Relaxed structures from a DFT study of the etch step (*Ge)(*GeH)(*Si)SiH + HF(g) → (*Ge)(*GeH)(*Si)SiF + H2(g) (HF replacing H) on Si0.5Ge0.5(100)-(2×1), with one H on each dimer atom

They can include metastable forms and reference structures, such as a clean host or a free molecule. Learned potentials proposed many of the starting structures, and made any amorphous part.

A slab (FGe28H25Si28), relaxed in r2SCAN+rVV10 with the first 32 atoms held:
82
Lattice="11.0667 0 0 0 11.0667 0 0 0 25" pbc="T T F"
H 3.598 0.842 6.015
H 9.121 0.841 6.005
H 4.704 1.916 6.021
H 10.257 1.954 6.036
H 0.807 3.582 6.037
H 6.372 3.599 6.016
H 1.93 4.685 6.029
H 7.483 4.721 6.046
H 9.133 6.326 6.044
H 3.584 6.371 6
H 4.724 7.489 6.036
H 10.237 7.505 6.044
H 0.831 9.102 6.049
H 6.342 9.119 6.042
H 1.928 10.234 6.016
H 7.467 10.225 6.018
Ge 2.767 0 6.959
Ge 8.3 0 6.959
Si 0 2.767 6.959
Ge 5.533 2.767 6.959
Ge 2.767 5.533 6.959
Si 8.3 5.533 6.959
Si 0 8.3 6.959
Si 5.533 8.3 6.959
Si 1.383 1.383 8.343
Ge 6.917 1.383 8.343
Si 4.15 4.15 8.343
Ge 9.683 4.15 8.343
Si 1.383 6.917 8.343
Si 6.917 6.917 8.343
Ge 4.15 9.683 8.343
Ge 9.683 9.683 8.343
Si 2.723 2.807 9.674
Si 0.05 5.512 9.702
Ge 5.534 5.534 9.722
Ge 2.755 8.278 9.741
Si 8.258 8.302 9.688
Si 5.55 11.046 9.714
Ge 11.065 0.047 9.76
Ge 8.333 2.742 9.787
Ge 4.116 1.382 10.982
Ge 9.665 6.899 10.986
Si 1.366 4.127 11.135
Si 6.936 4.166 11.062
Si 1.396 9.701 11.054
Si 9.716 1.401 11.23
Ge 4.164 6.92 11.222
Ge 6.906 9.664 11.168
Ge 5.535 2.772 12.358
Si 8.284 5.543 12.363
Ge 11.054 8.324 12.359
Si 2.768 11.056 12.355
Si 0.036 2.767 12.585
Ge 2.723 5.497 12.613
Si 5.538 8.305 12.643
Ge 8.342 11.056 12.63
Si 1.457 1.285 13.822
Si 6.999 6.847 13.849
Si 4.079 9.774 13.838
Ge 6.826 1.432 13.922
Ge 4.212 4.067 13.936
Ge 9.638 4.244 13.864
Ge 1.277 6.985 13.928
Si 9.781 9.606 13.905
Si 4.996 0.454 15.108
Ge 3.258 2.171 15.147
Si 6.069 5.058 15.075
Ge 8.804 7.793 15.134
Ge 2.262 8.874 15.121
Si 0.507 10.589 15.069
Ge 7.783 3.305 15.154
Si 10.523 6.056 15.156
H 5.352 0.043 16.498
H 5.718 5.466 16.484
H 10.885 5.662 16.545
H 8.373 8.198 16.547
H 0.161 11 16.462
H 2.836 2.522 16.582
H 8.16 2.961 16.602
H 2.663 8.534 16.566
H 7.217 5.57 17.456
F 8.091 5.658 17.762

A slab (FGe28H25Si28), relaxed in r2SCAN+rVV10 with the first 32 atoms held:
82
Lattice="11.0667 0 0 0 11.0667 0 0 0 25" pbc="T T F"
H 3.598 0.842 6.015
H 9.121 0.841 6.005
H 4.704 1.916 6.021
H 10.257 1.954 6.036
H 0.807 3.582 6.037
H 6.372 3.599 6.016
H 1.93 4.685 6.029
H 7.483 4.721 6.046
H 9.133 6.326 6.044
H 3.584 6.371 6
H 4.724 7.489 6.036
H 10.237 7.505 6.044
H 0.831 9.102 6.049
H 6.342 9.119 6.042
H 1.928 10.234 6.016
H 7.467 10.225 6.018
Ge 2.767 0 6.959
Ge 8.3 0 6.959
Si 0 2.767 6.959
Ge 5.533 2.767 6.959
Ge 2.767 5.533 6.959
Si 8.3 5.533 6.959
Si 0 8.3 6.959
Si 5.533 8.3 6.959
Si 1.383 1.383 8.343
Ge 6.917 1.383 8.343
Si 4.15 4.15 8.343
Ge 9.683 4.15 8.343
Si 1.383 6.917 8.343
Si 6.917 6.917 8.343
Ge 4.15 9.683 8.343
Ge 9.683 9.683 8.343
Si 2.725 2.806 9.675
Si 0.051 5.512 9.701
Ge 5.533 5.534 9.721
Ge 2.753 8.279 9.742
Si 8.257 8.304 9.688
Si 5.549 11.047 9.714
Ge 11.065 0.045 9.761
Ge 8.333 2.739 9.786
Ge 4.116 1.381 10.987
Ge 9.667 6.901 10.982
Si 1.367 4.128 11.133
Si 6.934 4.162 11.057
Si 1.398 9.703 11.058
Si 9.714 1.397 11.23
Ge 4.166 6.923 11.221
Ge 6.902 9.667 11.17
Ge 5.537 2.773 12.363
Si 8.284 5.542 12.351
Ge 11.052 8.326 12.36
Si 2.774 11.051 12.364
Si 0.039 2.762 12.578
Ge 2.726 5.499 12.61
Si 5.534 8.31 12.647
Ge 8.338 11.057 12.636
Si 1.458 1.285 13.821
Ge 9.638 4.24 13.846
Si 7 6.846 13.833
Ge 6.822 1.432 13.934
Ge 4.213 4.072 13.938
Ge 1.288 6.993 13.925
Si 9.779 9.607 13.91
Si 4.08 9.773 13.858
Si 4.994 0.455 15.127
Ge 3.257 2.175 15.147
Si 6.076 5.062 15.071
Si 10.53 6.051 15.129
Ge 8.805 7.779 15.123
Ge 2.258 8.88 15.135
Si 0.504 10.592 15.069
Ge 7.788 3.314 15.154
H 5.348 0.06 16.519
H 5.736 5.49 16.478
H 10.87 5.649 16.526
F 5.436 8.169 16.537
H 0.154 11.009 16.46
H 2.826 2.532 16.578
H 8.178 2.996 16.606
H 5.579 7.249 16.557
H 8.381 8.142 16.552
H 2.626 8.537 16.584

A slab (FGe28H23Si28), relaxed in r2SCAN+rVV10 with the first 32 atoms held:
80
Lattice="11.0667 0 0 0 11.0667 0 0 0 25" pbc="T T F"
H 3.598 0.842 6.015
H 9.121 0.841 6.005
H 4.704 1.916 6.021
H 10.257 1.954 6.036
H 0.807 3.582 6.037
H 6.372 3.599 6.016
H 1.93 4.685 6.029
H 7.483 4.721 6.046
H 9.133 6.326 6.044
H 3.584 6.371 6
H 4.724 7.489 6.036
H 10.237 7.505 6.044
H 0.831 9.102 6.049
H 6.342 9.119 6.042
H 1.928 10.234 6.016
H 7.467 10.225 6.018
Ge 2.767 0 6.959
Ge 8.3 0 6.959
Si 0 2.767 6.959
Ge 5.533 2.767 6.959
Ge 2.767 5.533 6.959
Si 8.3 5.533 6.959
Si 0 8.3 6.959
Si 5.533 8.3 6.959
Si 1.383 1.383 8.343
Ge 6.917 1.383 8.343
Si 4.15 4.15 8.343
Ge 9.683 4.15 8.343
Si 1.383 6.917 8.343
Si 6.917 6.917 8.343
Ge 4.15 9.683 8.343
Ge 9.683 9.683 8.343
Si 2.725 2.807 9.674
Si 0.048 5.513 9.702
Ge 5.534 5.534 9.721
Ge 2.754 8.278 9.741
Si 8.257 8.303 9.688
Si 5.548 11.05 9.715
Ge 11.065 0.045 9.76
Ge 8.334 2.739 9.787
Ge 4.119 1.389 10.989
Ge 9.663 6.899 10.987
Si 1.366 4.127 11.132
Si 6.935 4.163 11.058
Si 1.396 9.701 11.055
Si 9.716 1.396 11.231
Ge 4.163 6.919 11.221
Ge 6.906 9.668 11.167
Ge 5.542 2.778 12.37
Si 8.281 5.538 12.359
Ge 11.053 8.323 12.361
Si 2.77 11.056 12.355
Si 0.04 2.762 12.58
Ge 2.726 5.491 12.611
Si 5.537 8.309 12.637
Ge 8.342 11.054 12.636
Si 1.46 1.283 13.822
Si 6.993 6.848 13.84
Si 4.081 9.775 13.838
Ge 6.832 1.431 13.935
Ge 9.637 4.233 13.853
Ge 1.286 6.985 13.924
Si 9.783 9.603 13.911
Ge 4.216 4.076 13.951
Si 4.996 0.454 15.113
Ge 3.258 2.172 15.147
Si 6.073 5.068 15.09
Si 10.527 6.047 15.135
Ge 8.804 7.78 15.125
Ge 2.267 8.872 15.124
Si 0.511 10.587 15.071
Ge 7.786 3.313 15.158
H 5.347 0.04 16.503
H 10.868 5.651 16.532
H 0.166 10.999 16.464
H 2.831 2.517 16.581
H 8.18 2.988 16.608
F 5.705 5.517 16.594
H 8.376 8.152 16.551
H 2.665 8.53 16.567
